Relaxed structures: In0.5Ga0.5P/AlAs0.5625P0.4375 on GaAs(001)

Each layer is strained to the substrate's lattice, and an alloy is one quasirandom cell.

A superlattice of the two layers (Al24As15Ga12In12P33), relaxed in r2SCAN:
96
Lattice="7.9917 0 0 0 7.9917 0 0 0 33.4943" pbc="T T T"
Ga 7.96 4.025 0.644
Ga 4.016 4.051 0.613
Ga 4.01 7.933 0.652
In 7.973 7.974 0.722
P 2.002 4.008 1.891
P 5.977 4.087 1.988
P 2.126 7.986 2.045
P 5.862 7.89 2.12
In 5.944 2.033 3.491
In 2.055 2.05 3.49
In 2.033 5.947 3.506
Ga 5.947 5.947 3.468
P 7.869 5.986 4.833
P 0.004 1.993 4.944
P 4.111 5.88 4.962
P 4 2.112 5.092
Ga 4.041 4.036 6.439
In 7.954 4.026 6.421
In 7.946 7.95 6.422
In 4.034 7.954 6.431
P 2.106 4.104 7.786
P 5.891 3.998 7.905
P 1.994 7.88 7.905
P 5.991 0.006 8.024
Ga 2.04 5.952 9.244
In 2.036 2.033 9.255
Ga 5.955 2.04 9.278
Ga 5.963 5.96 9.258
P 0.006 5.878 10.501
P 7.886 2.119 10.616
P 4.002 5.985 10.624
P 4.102 2 10.737
In 7.96 7.957 11.943
Ga 4.026 4.03 12
Ga 7.957 4.04 11.977
Ga 4.041 7.952 11.991
P 1.99 4.001 13.247
P 2.092 0.001 13.301
P 5.997 4.112 13.357
P 5.913 7.879 13.428
In 2.011 2.01 14.805
In 5.985 2.018 14.796
In 2.013 5.987 14.807
Ga 5.977 5.978 14.825
P 7.895 6.001 16.236
P 7.988 1.991 16.335
P 4.092 5.984 16.268
P 4.003 2.002 16.352
Al 4.014 4.011 17.592
Al 7.975 4.021 17.571
Al 4.051 7.974 17.6
Al 7.935 7.965 17.602
As 1.996 4.024 18.977
As 5.997 4.005 18.999
As 2.001 7.96 18.963
P 5.989 7.979 18.982
Al 5.994 1.951 20.328
Al 1.997 1.992 20.354
Al 2.037 5.998 20.423
Al 5.959 6.037 20.366
As 4.01 1.99 21.754
As 7.977 1.989 21.758
P 4.02 6 21.75
As 7.972 6.001 21.768
Al 4.046 4.044 23.116
Al 4.04 7.943 23.125
Al 7.941 3.995 23.166
Al 7.947 7.991 23.176
As 2.013 4.011 24.509
P 5.977 4.009 24.511
As 2.012 7.976 24.506
P 5.978 7.978 24.509
Al 5.948 1.995 25.81
Al 2.045 1.989 25.89
Al 1.998 6.002 25.936
Al 5.991 5.996 25.855
P 4.021 1.983 27.205
As 7.968 1.99 27.217
P 4.018 6.008 27.208
P 7.968 6.003 27.218
Al 4.008 3.996 28.488
Al 4.043 0 28.552
Al 7.98 4.044 28.566
Al 7.941 7.946 28.602
As 2.032 4.004 29.923
As 5.959 4.01 29.935
As 2.013 7.986 29.948
P 5.974 7.978 29.954
Al 2.016 2.009 31.345
Al 5.975 1.966 31.286
Al 5.923 6.027 31.328
Al 2.069 5.986 31.358
As 7.983 5.928 32.639
As 7.966 2.072 32.683
P 4.005 6.007 32.738
As 4.022 1.983 32.757
